Relaxed point defects in Sc2ZrGa (P-3m1)

Each is one defect in a periodic cell, named by the atoms that it adds and removes. Nearby atoms may have rearranged, and its site needn't be the most stable one. Unless it was free, the lattice is the bulk crystal's, which may come from another functional.

One interstitial N atom (Ga36NSc72Zr36, net moment 32.5 μB), relaxed in r2SCAN with the lattice free:
145
Lattice="-0.0184 -8.413 0.0015 7.2951 -4.1906 -0.0015 -0.0148 -0.0086 49.4867" pbc="T T T"
Sc 4.85 -8.422 0.003
Sc 2.41 -4.209 0.019
Sc 7.277 -4.181 0.002
Zr 2.408 -7.013 1.568
Zr 7.276 -7 1.567
Zr 4.849 -2.801 1.612
Zr 7.278 -9.801 1.702
Zr 4.846 -5.6 1.658
Zr 2.423 -1.404 1.658
Zr 4.838 -8.4 3.205
Zr 2.415 -4.207 3.206
Zr 7.29 -4.202 3.203
Zr 2.407 -7.007 4.726
Zr 7.281 -7.004 4.725
Zr 4.854 -2.798 4.742
Zr 7.27 -9.806 4.972
Zr 4.848 -5.598 4.957
Zr 2.426 -1.403 4.957
Zr 4.835 -8.398 6.427
Zr 2.409 -4.21 6.402
Zr 7.29 -4.205 6.425
Ga 2.398 -9.802 8.008
Ga 7.252 -9.816 8.012
Sc 2.405 -6.995 8.037
Ga 4.855 -5.614 8.007
Sc -0.005 -2.821 8.037
Sc 4.838 -2.807 8.037
Sc 4.839 -8.405 9.53
Sc 7.286 -4.198 9.529
Sc 2.417 -4.205 9.579
Sc 2.407 -9.792 11.058
Sc 7.258 -9.813 11.056
Ga 2.416 -6.988 11.058
Sc 4.868 -5.611 11.056
Ga 0.006 -2.815 11.058
Ga 4.844 -2.804 11.056
Sc 2.418 -4.205 12.516
Sc 4.842 -8.406 12.601
Sc 7.286 -4.195 12.599
Ga 2.399 -9.779 14.098
Ga 7.236 -9.826 14.097
Sc 2.407 -6.968 14.099
Ga 4.876 -5.624 14.097
Sc 0.02 -2.832 14.099
Sc 4.816 -2.82 14.097
Sc 4.842 -8.406 15.585
Sc 7.286 -4.196 15.583
Sc 2.42 -4.203 15.674
Sc 2.408 -9.784 17.135
Sc 7.254 -9.815 17.133
Ga 2.418 -6.981 17.139
Sc 4.876 -5.614 17.134
Ga 0.013 -2.817 17.139
Ga 4.841 -2.806 17.138
Sc 2.42 -4.204 18.594
Sc 4.843 -8.406 18.691
Sc 7.288 -4.194 18.689
Ga 2.401 -9.774 20.177
Ga 7.235 -9.826 20.175
Sc 2.41 -6.964 20.178
Ga 4.881 -5.625 20.175
Sc 0.025 -2.832 20.178
Sc 4.815 -2.821 20.174
Sc 4.844 -8.407 21.659
Sc 7.287 -4.193 21.657
Sc 2.423 -4.202 21.758
Sc 2.409 -9.78 23.216
Sc 7.256 -9.814 23.216
Ga 2.42 -6.978 23.217
Sc 4.88 -5.615 23.214
Ga 0.017 -2.817 23.217
Ga 4.841 -2.806 23.215
Sc 2.424 -4.201 24.673
Sc -0.025 -8.416 24.776
Sc 4.845 -8.406 24.775
Ga 2.403 -9.771 26.257
Ga 7.235 -9.826 26.256
Sc 2.411 -6.96 26.257
Ga 4.885 -5.625 26.256
Sc 0.028 -2.833 26.257
Sc 4.816 -2.82 26.258
Sc -0.023 -8.416 27.739
Sc 4.845 -8.404 27.737
Sc 2.424 -4.201 27.84
Sc 2.412 -9.779 29.297
Sc 7.256 -9.814 29.295
Ga 2.421 -6.977 29.298
Sc 4.882 -5.613 29.296
Ga 0.019 -2.816 29.298
Ga 4.842 -2.805 29.296
Sc 2.424 -4.201 30.755
Sc -0.022 -8.415 30.858
Sc 4.847 -8.403 30.856
Ga 2.405 -9.772 32.336
Ga 7.238 -9.824 32.332
Sc 2.414 -6.961 32.34
Ga 4.886 -5.623 32.334
Sc 0.029 -2.83 32.34
Sc 4.819 -2.819 32.336
Sc -0.023 -8.414 33.818
Sc 4.847 -8.404 33.817
Sc 2.428 -4.199 33.917
Sc 2.413 -9.777 35.376
Sc 7.259 -9.812 35.371
Ga 2.424 -6.976 35.377
Sc 4.885 -5.614 35.375
Ga 0.021 -2.814 35.377
Ga 4.845 -2.804 35.374
Sc 2.428 -4.199 36.844
Sc -0.022 -8.412 36.939
Sc 4.85 -8.405 36.937
Ga 2.407 -9.78 38.42
Ga 7.25 -9.817 38.398
Sc 2.416 -6.97 38.419
Ga 4.879 -5.617 38.419
Sc 0.022 -2.824 38.419
Sc 4.83 -2.812 38.418
Sc -0.019 -8.421 39.9
Sc 4.843 -8.398 39.898
Sc 2.439 -4.193 39.964
Sc 2.412 -9.785 41.448
Sc -0.023 -5.614 41.377
Sc 4.877 -5.61 41.447
Ga 4.835 -11.212 41.473
Ga 2.427 -6.982 41.486
Ga 0.017 -2.808 41.486
Zr 2.388 -4.222 43.017
Zr -0.024 -8.365 43.064
Zr 4.889 -8.43 43.063
Zr 2.456 -7.038 44.541
Zr -0.017 -2.755 44.541
Zr 4.815 -2.821 44.536
Zr 2.381 -9.789 44.742
Zr 0.07 -5.56 44.718
Zr 4.859 -5.635 44.74
Zr 7.178 -12.466 46.279
N 6.035 -10.519 46.252
Zr 4.92 -8.556 46.279
Zr 2.41 -4.209 46.283
Zr 2.412 -7.038 47.807
Zr 7.256 -6.984 47.805
Zr 0.007 -5.597 47.942
Zr 4.838 -5.642 47.886
Zr 4.771 -2.846 47.873
Zr 2.383 -1.39 47.886
